Relaxed structures: Pm-3m ErMg(100) on Cmcm HfTe5(010)

12 cells of ErMg(100) on 3 of HfTe5(010), with [013] along [100]; the film is strained by +2.4% and −4.9% in the plane and +1.7% along its normal. The learned potential PET-MAD placed the film on the substrate, for up to three pairs of terminations. DFT then relaxed up to 6 Å on each side of the interface, with the rest of the substrate held and the rest of the film rigid, and the same atoms of each slab alone.

The interface (48 Er, 12 Hf, 48 Mg and 60 Te atoms), relaxed in r2SCAN+rVV10:
168
Lattice="-11.9834 0 0 -3.9945 -13.7101 0 0 0 40.96" pbc="T T F"
Te -13.984 -11.668 6.611
Te -9.989 -11.668 6.611
Te -5.995 -11.668 6.611
Te -13.988 -8.912 6.601
Te -9.994 -8.912 6.601
Te -5.999 -8.912 6.601
Te -11.984 -3.416 7.939
Te -7.99 -3.416 7.939
Te -3.995 -3.416 7.939
Hf -11.989 -10.28 8.291
Hf -7.994 -10.28 8.291
Hf -4 -10.28 8.291
Te -9.992 -5.984 8.635
Te -5.997 -5.984 8.635
Te -2.003 -5.984 8.635
Te -9.994 -0.87 8.636
Te -6 -0.87 8.636
Te -2.005 -0.87 8.636
Te -11.986 -12.823 9.834
Te -7.992 -12.823 9.834
Te -3.997 -12.823 9.834
Te -11.991 -7.738 9.832
Te -7.997 -7.738 9.832
Te -4.002 -7.738 9.832
Hf -9.984 -3.427 10.144
Hf -5.989 -3.427 10.144
Hf -1.995 -3.427 10.144
Te -13.985 -10.268 10.483
Te -9.991 -10.268 10.483
Te -5.996 -10.268 10.483
Te -11.983 -4.807 11.827
Te -7.989 -4.807 11.827
Te -3.994 -4.807 11.827
Te -11.983 -2.048 11.827
Te -7.989 -2.048 11.827
Te -3.994 -2.048 11.827
Te -11.983 -11.662 13.934
Te -7.989 -11.662 13.934
Te -3.994 -11.662 13.934
Te -11.983 -8.903 13.934
Te -7.989 -8.903 13.934
Te -3.994 -8.903 13.934
Te -5.786 -3.533 15.129
Te -1.736 -3.331 15.111
Te -10.004 -4 15.281
Hf -9.984 -10.263 15.414
Hf -6.015 -10.324 15.458
Hf -13.977 -10.388 15.663
Te -11.654 -1.482 15.658
Te -4.232 -5.731 16.014
Te -7.949 -0.883 16.025
Te -8.029 -6.16 16.148
Te -4.279 -0.595 16.135
Te -12.134 -6.356 16.19
Hf -7.92 -3.327 17.031
Hf -3.65 -3.155 17.114
Te -6.4 -12.5 17.155
Te -14.11 -8.018 17.318
Te -9.356 -8.38 17.351
Te -10.818 -11.701 17.484
Hf -12.043 -3.794 17.453
Te -14.359 -12.435 17.742
Te -4.976 -9.471 17.886
Te -1.417 -1.596 19.023
Te -2.381 -4.828 19.138
Te -9.775 -2.444 19.145
Te -5.992 -3.676 19.217
Te -10.85 -5.824 19.544
Te -7.021 -7.029 19.678
Te -4.999 -0.321 19.673
Te -8.103 -10.55 19.761
Er -14.747 -10.313 19.771
Te -11.98 -9.49 19.797
Er -6.396 -12.787 20.331
Er -10.965 -0.011 20.394
Er -10.585 -11.822 20.624
Er -9.506 -8.206 20.655
Er -13.29 -7.104 20.701
Er -8.416 -4.71 20.817
Er -7.46 -1.423 20.829
Er -5.716 -9.334 20.909
Er -4.622 -5.977 20.877
Er -12.131 -3.575 20.929
Er -3.655 -2.601 20.866
Mg -4.276 -11.664 22.53
Mg -12.884 -12.747 22.613
Mg -8.139 -10.593 22.644
Mg -4.966 -0.197 22.634
Mg -11.893 -9.419 22.664
Mg -3.356 -8.35 22.665
Mg -7.147 -7.062 22.69
Mg -10.827 -5.965 22.666
Mg -9.836 -2.406 22.746
Mg -1.343 -1.255 22.69
Mg -2.369 -4.842 22.83
Mg -6.056 -3.679 22.785
Er -6.695 -12.789 24.546
Er -9.456 -8.236 24.508
Er -4.767 -5.981 24.544
Er -8.481 -4.765 24.524
Er -7.402 -1.364 24.514
Er -10.447 -11.689 24.561
Er -5.78 -9.38 24.56
Er -13.087 -7.093 24.583
Er -12.077 -3.646 24.594
Er -3.71 -2.52 24.551
Er -11.081 -0.243 24.627
Er -14.114 -10.534 24.671
Mg -12.754 -12.805 26.44
Mg -4.432 -11.662 26.44
Mg -8.094 -10.52 26.44
Mg -11.755 -9.377 26.44
Mg -3.433 -8.235 26.44
Mg -7.095 -7.092 26.44
Mg -10.756 -5.95 26.44
Mg -2.435 -4.807 26.44
Mg -6.096 -3.665 26.44
Mg -9.758 -2.522 26.44
Mg -1.436 -1.379 26.44
Mg -5.098 -0.237 26.44
Er -6.762 -12.805 28.346
Er -10.424 -11.662 28.346
Er -14.085 -10.52 28.346
Er -5.763 -9.377 28.346
Er -9.425 -8.235 28.346
Er -13.087 -7.092 28.346
Er -4.765 -5.95 28.346
Er -8.426 -4.807 28.346
Er -12.088 -3.665 28.346
Er -3.766 -2.522 28.346
Er -7.428 -1.379 28.346
Er -11.089 -0.237 28.346
Mg -12.752 -12.806 30.284
Mg -4.43 -11.663 30.284
Mg -8.092 -10.521 30.284
Mg -11.753 -9.378 30.284
Mg -3.431 -8.236 30.284
Mg -7.093 -7.093 30.284
Mg -10.755 -5.95 30.284
Mg -2.433 -4.808 30.284
Mg -6.094 -3.665 30.284
Mg -9.756 -2.523 30.284
Mg -1.434 -1.381 30.284
Mg -5.096 -0.238 30.284
Er -6.762 -12.805 32.255
Er -10.423 -11.663 32.255
Er -14.085 -10.52 32.255
Er -5.763 -9.378 32.255
Er -9.425 -8.235 32.255
Er -13.086 -7.093 32.255
Er -4.764 -5.95 32.255
Er -8.426 -4.808 32.255
Er -12.088 -3.665 32.255
Er -3.766 -2.523 32.255
Er -7.427 -1.38 32.255
Er -11.089 -0.238 32.255
Mg -12.752 -12.806 34.273
Mg -4.43 -11.664 34.273
Mg -8.092 -10.521 34.273
Mg -11.754 -9.379 34.273
Mg -3.432 -8.236 34.273
Mg -7.093 -7.094 34.273
Mg -10.755 -5.951 34.273
Mg -2.433 -4.809 34.273
Mg -6.095 -3.666 34.273
Mg -9.756 -2.524 34.273
Mg -1.434 -1.381 34.273
Mg -5.096 -0.239 34.273

The strained slab of Pm-3m ErMg(100) alone (48 Er and 48 Mg atoms), relaxed in r2SCAN+rVV10:
96
Lattice="-11.9834 0 0 -3.9945 -13.7101 0 0 0 26.88" pbc="T T F"
Er -6.823 -12.908 6.843
Er -10.485 -11.766 6.843
Er -14.146 -10.623 6.843
Er -5.824 -9.481 6.843
Er -9.486 -8.338 6.843
Er -13.148 -7.196 6.843
Er -4.826 -6.053 6.843
Er -8.487 -4.911 6.843
Er -12.149 -3.768 6.843
Er -3.827 -2.626 6.843
Er -7.489 -1.483 6.843
Er -11.15 -0.341 6.843
Mg -12.815 -12.909 8.664
Mg -4.493 -11.766 8.664
Mg -8.154 -10.623 8.664
Mg -11.816 -9.481 8.664
Mg -3.494 -8.338 8.664
Mg -7.156 -7.196 8.664
Mg -10.818 -6.053 8.664
Mg -2.496 -4.911 8.664
Mg -6.157 -3.768 8.664
Mg -9.819 -2.626 8.664
Mg -1.497 -1.483 8.664
Mg -5.159 -0.341 8.664
Er -6.823 -12.908 10.536
Er -10.485 -11.766 10.536
Er -14.146 -10.623 10.536
Er -5.824 -9.481 10.536
Er -9.486 -8.338 10.536
Er -13.148 -7.196 10.536
Er -4.826 -6.053 10.536
Er -8.487 -4.911 10.536
Er -12.149 -3.768 10.536
Er -3.827 -2.626 10.536
Er -7.489 -1.483 10.536
Er -11.15 -0.341 10.536
Mg -12.815 -12.909 12.435
Mg -4.493 -11.766 12.435
Mg -8.155 -10.623 12.435
Mg -11.816 -9.481 12.435
Mg -3.494 -8.338 12.435
Mg -7.156 -7.196 12.435
Mg -10.818 -6.053 12.435
Mg -2.496 -4.911 12.435
Mg -6.157 -3.768 12.435
Mg -9.819 -2.626 12.435
Mg -1.497 -1.483 12.435
Mg -5.159 -0.341 12.435
Er -6.823 -12.909 14.341
Er -10.485 -11.766 14.341
Er -14.146 -10.623 14.341
Er -5.825 -9.481 14.341
Er -9.486 -8.338 14.341
Er -13.148 -7.196 14.341
Er -4.826 -6.053 14.341
Er -8.488 -4.911 14.341
Er -12.149 -3.768 14.341
Er -3.827 -2.626 14.341
Er -7.489 -1.483 14.341
Er -11.151 -0.341 14.341
Mg -12.813 -12.909 16.278
Mg -4.491 -11.767 16.278
Mg -8.153 -10.624 16.278
Mg -11.814 -9.482 16.278
Mg -3.493 -8.339 16.278
Mg -7.154 -7.197 16.278
Mg -10.816 -6.054 16.278
Mg -2.494 -4.912 16.278
Mg -6.156 -3.769 16.278
Mg -9.817 -2.627 16.278
Mg -1.496 -1.484 16.278
Mg -5.157 -0.342 16.278
Er -6.823 -12.909 18.25
Er -10.484 -11.767 18.25
Er -14.146 -10.624 18.25
Er -5.824 -9.482 18.25
Er -9.486 -8.339 18.25
Er -13.147 -7.197 18.25
Er -4.826 -6.054 18.25
Er -8.487 -4.912 18.25
Er -12.149 -3.769 18.25
Er -3.827 -2.627 18.25
Er -7.489 -1.484 18.25
Er -11.15 -0.342 18.25
Mg -12.813 -12.91 20.268
Mg -4.491 -11.768 20.268
Mg -8.153 -10.625 20.268
Mg -11.815 -9.483 20.268
Mg -3.493 -8.34 20.268
Mg -7.154 -7.198 20.268
Mg -10.816 -6.055 20.268
Mg -2.494 -4.913 20.268
Mg -6.156 -3.77 20.268
Mg -9.818 -2.628 20.268
Mg -1.496 -1.485 20.268
Mg -5.157 -0.343 20.268
